Relaxed surfaces of HgTe3 (Im-3m)

Miller indices refer to the conventional cell with roughly a = 6.2 Å. A slab's termination, or an adsorbate's site, needn't be the most stable one. Unless it was free, the lattice is the bulk crystal's, which may come from another functional.

A (411) slab (7 Hg and 21 Te atoms), relaxed in r2SCAN+rVV10 with the first 10 atoms held:
28
Lattice="8.7629 0 0 -4.3814 9.2944 0 0 0 24.4833" pbc="T T F"
Te 0 2.065 10.781
Hg 4.381 2.065 10.781
Te 2.191 4.131 11.511
Te 6.572 4.131 11.511
Hg 0 6.196 12.242
Te 4.381 6.196 12.242
Te -2.191 8.262 12.972
Te 2.191 8.262 12.972
Hg 0 1.033 13.702
Te 4.381 1.033 13.702
Te 1.979 1.544 6.973
Hg 0.077 3.277 7.822
Te 4.237 2.872 7.951
Te -1.956 4.971 8.432
Te 2.419 5.334 8.602
Te 0.173 7.116 9.351
Hg 4.35 7.271 9.482
Te -2.383 9.169 10.15
Te 2.05 9.179 10.215
Te 2.05 3.214 14.268
Te 6.38 3.224 14.333
Hg 4.35 5.122 15.001
Te 0.173 5.277 15.132
Te 2.419 7.059 15.881
Te -1.956 7.422 16.051
Te 8.619 0.226 16.533
Hg 0.077 9.116 16.661
Te 6.36 1.554 17.511

A (411) slab (7 Hg and 21 Te atoms), relaxed in r2SCAN+rVV10 with the first 12 atoms held:
28
Lattice="8.7629 0 0 -4.3814 9.2944 0 0 0 23.7531" pbc="T T F"
Te 2.191 0 10.051
Te 6.572 0 10.051
Te 0 2.065 10.781
Hg 4.381 2.065 10.781
Te 2.191 4.131 11.511
Te 6.572 4.131 11.511
Hg 0 6.196 12.242
Te 4.381 6.196 12.242
Te -2.191 8.262 12.972
Te 2.191 8.262 12.972
Hg 0 1.033 13.702
Te 4.381 1.033 13.702
Te 2.288 1.095 7.232
Te 6.475 1.095 7.232
Te 4.381 3.041 7.83
Hg 0 2.697 7.94
Te -2.15 5.069 8.742
Te 2.15 5.069 8.742
Hg 4.381 7.037 9.362
Te 0 7.313 9.352
Te 2.164 3.096 14.469
Te 6.599 3.096 14.469
Hg 4.381 5.174 15.042
Te 0 5.058 15.055
Hg 0 8.536 15.956
Te -2.378 7.043 16.518
Te 2.378 7.043 16.518
Te 4.381 8.997 16.608

A (211) slab (12 Hg and 36 Te atoms), relaxed in r2SCAN+rVV10 with the first 20 atoms held:
48
Lattice="8.7629 0 0 0 10.7323 0 0 0 29.4377" pbc="T T F"
Te 2.191 1.789 12.189
Te 6.572 1.789 12.189
Te 2.191 7.155 12.189
Te 6.572 7.155 12.189
Hg 0 3.577 13.454
Te 4.381 3.577 13.454
Hg 0 8.944 13.454
Te 4.381 8.944 13.454
Te 2.191 0 14.719
Te 6.572 0 14.719
Te 2.191 5.366 14.719
Te 6.572 5.366 14.719
Te 0 1.789 15.984
Hg 4.381 1.789 15.984
Te 0 7.155 15.984
Hg 4.381 7.155 15.984
Te 2.191 3.577 17.248
Te 6.572 3.577 17.248
Te 2.191 8.944 17.248
Te 6.572 8.944 17.248
Te 6.896 0.147 7.308
Te 1.867 5.513 7.308
Te 4.626 1.468 8.294
Te 4.137 6.834 8.294
Hg 8.688 1.758 8.688
Hg 0.075 7.124 8.688
Te 2.099 3.291 9.573
Te 6.664 8.658 9.573
Te 6.456 3.587 9.732
Te 2.307 8.953 9.732
Hg 4.46 0.053 10.909
Hg 4.303 5.419 10.909
Te 8.502 5.221 11.023
Te 0.261 10.588 11.023
Te 4.642 0.145 18.415
Te 4.121 5.511 18.415
Hg 8.684 5.313 18.529
Hg 0.079 10.68 18.529
Te 6.688 1.78 19.706
Te 2.075 7.146 19.706
Te 2.282 2.075 19.865
Te 6.481 7.441 19.865
Hg 4.457 3.608 20.75
Hg 4.306 8.974 20.75
Te 8.518 3.898 21.144
Te 0.244 9.264 21.144
Te 6.249 5.219 22.129
Te 2.514 10.585 22.129

A (321) slab (7 Hg and 21 Te atoms), relaxed in r2SCAN+rVV10 with the first 10 atoms held:
28
Lattice="5.3661 0 0 -1.7887 13.3855 0 0 0 25.8522" pbc="T T F"
Hg 0 2.868 11.27
Te 1.789 9.561 11.27
Te 3.577 0.478 12.098
Te 0 7.171 12.098
Te 3.577 4.781 12.926
Hg 0 11.473 12.926
Te 1.789 2.39 13.754
Te 3.577 9.083 13.754
Te 0 0 14.582
Hg 1.789 6.693 14.582
Te 0.116 10.94 7.116
Te 0.007 1.377 7.254
Hg 2.207 12.43 7.889
Te 0.168 6.018 8.115
Hg 0.483 8.701 8.555
Te 3.394 3.384 8.712
Te 1.72 1.143 9.448
Te 1.734 5.246 10.259
Te 3.412 11.99 10.575
Te 1.627 10.901 15.417
Te -0.192 4.366 15.468
Te -0.095 8.743 16.103
Hg 3.295 1.854 16.292
Te 3.42 6.057 16.937
Te -0.335 12.926 17.041
Te 1.477 3.802 17.871
Te -0.114 1.439 18.441
Hg 2.274 8.783 18.43

A (100) slab (5 Hg and 15 Te atoms), relaxed in r2SCAN+rVV10 with the first 4 atoms held:
20
Lattice="6.1963 0 0 0 6.1963 0 0 0 26.6526" pbc="T T F"
Te 0 0 13.326
Te 3.098 0 13.326
Te 0 3.098 13.326
Hg 3.098 3.098 13.326
Te 0 0 7.111
Te 3.098 0 7.323
Te 0 3.098 7.323
Hg 3.098 3.098 7.373
Hg 0 0 10.239
Te 3.098 0 10.205
Te 0 3.098 10.205
Te 3.098 3.098 10.387
Te 3.098 3.098 16.266
Hg 0 0 16.414
Te 3.098 0 16.447
Te 0 3.098 16.447
Te 3.098 0 19.33
Te 0 3.098 19.33
Hg 3.098 3.098 19.28
Te 0 0 19.541

A (310) slab (14 Hg and 42 Te atoms), relaxed in r2SCAN+rVV10 with the first 20 atoms held:
56
Lattice="6.1963 0 0 0 19.5944 0 0 0 27.976" pbc="T T F"
Te 0 4.899 12.029
Te 3.098 4.899 12.029
Te 0 14.696 12.029
Te 3.098 14.696 12.029
Te 0 7.838 13.008
Hg 3.098 7.838 13.008
Hg 0 17.635 13.008
Te 3.098 17.635 13.008
Te 0 0.98 13.988
Te 3.098 0.98 13.988
Te 0 10.777 13.988
Te 3.098 10.777 13.988
Hg 0 3.919 14.968
Te 3.098 3.919 14.968
Te 0 13.716 14.968
Hg 3.098 13.716 14.968
Te 0 6.858 15.947
Te 3.098 6.858 15.947
Te 0 16.655 15.947
Te 3.098 16.655 15.947
Te 3.098 19.375 7.17
Hg 0 0 7.323
Te 3.098 2.994 8.097
Te 0 12.751 8.126
Te 0 3.009 8.3
Te 3.098 12.604 8.258
Te 0 15.602 8.825
Hg 3.098 15.495 9.13
Te 3.098 5.694 9.19
Hg 0 6.001 9.242
Te 3.098 18.497 9.815
Te 0 8.833 9.863
Te 3.098 8.81 10.061
Te 0 18.37 10.102
Hg 3.098 1.829 11.009
Te 0 2.025 10.972
Hg 0 11.746 10.999
Te 3.098 11.748 11.003
Hg 3.098 0.13 16.967
Hg 0 9.808 16.977
Te 3.098 9.805 16.973
Te 0 19.528 17.004
Te 0 3.184 17.874
Te 3.098 12.744 17.915
Te 0 12.721 18.113
Te 3.098 3.057 18.161
Hg 0 15.553 18.734
Hg 3.098 6.059 18.846
Te 3.098 15.86 18.786
Te 0 5.952 19.151
Te 3.098 8.95 19.718
Te 0 18.545 19.676
Te 0 8.802 19.85
Te 3.098 18.559 19.879
Hg 0 1.959 20.653
Te 3.098 2.178 20.806

A (221) slab (10 Hg and 30 Te atoms), relaxed in r2SCAN+rVV10 with the first 16 atoms held:
40
Lattice="8.7629 0 0 4.3814 13.1443 0 0 0 25.6198" pbc="T T F"
Te 2.191 0.73 11.261
Te 6.572 0.73 11.261
Te 4.381 7.302 11.261
Hg 8.763 7.302 11.261
Te 2.191 3.651 12.294
Te 6.572 3.651 12.294
Hg 4.381 10.223 12.294
Te 8.763 10.223 12.294
Te 0 0 13.326
Hg 4.381 0 13.326
Te 2.191 6.572 13.326
Te 6.572 6.572 13.326
Te 4.381 2.921 14.359
Hg 8.763 2.921 14.359
Te 6.572 9.493 14.359
Te 10.954 9.493 14.359
Te 1.882 1.863 7.424
Te 2.059 4.566 7.729
Te 6.378 4.995 8.515
Te 10.431 10.494 8.783
Te 6.095 7.789 8.982
Te 4.206 1.153 9.241
Te 10.721 7.803 9.212
Hg 8.653 1.332 9.408
Hg 7.804 10.795 9.376
Te 5.122 10.895 9.584
Hg 3.933 4.346 10.006
Te 8.561 4.373 10.277
Hg 4.279 5.877 15.166
Te 6.504 12.397 15.175
Te 10.7 12.535 15.474
Te 8.454 6.14 16.323
Te 6.223 2.173 16.427
Te 1.85 2.195 16.451
Te 4.277 9.116 16.479
Hg 8.776 8.873 16.564
Hg 4.388 11.734 17.287
Te 6 5.617 17.384
Te 8.944 11.483 17.435
Te 8.908 1.114 18.34
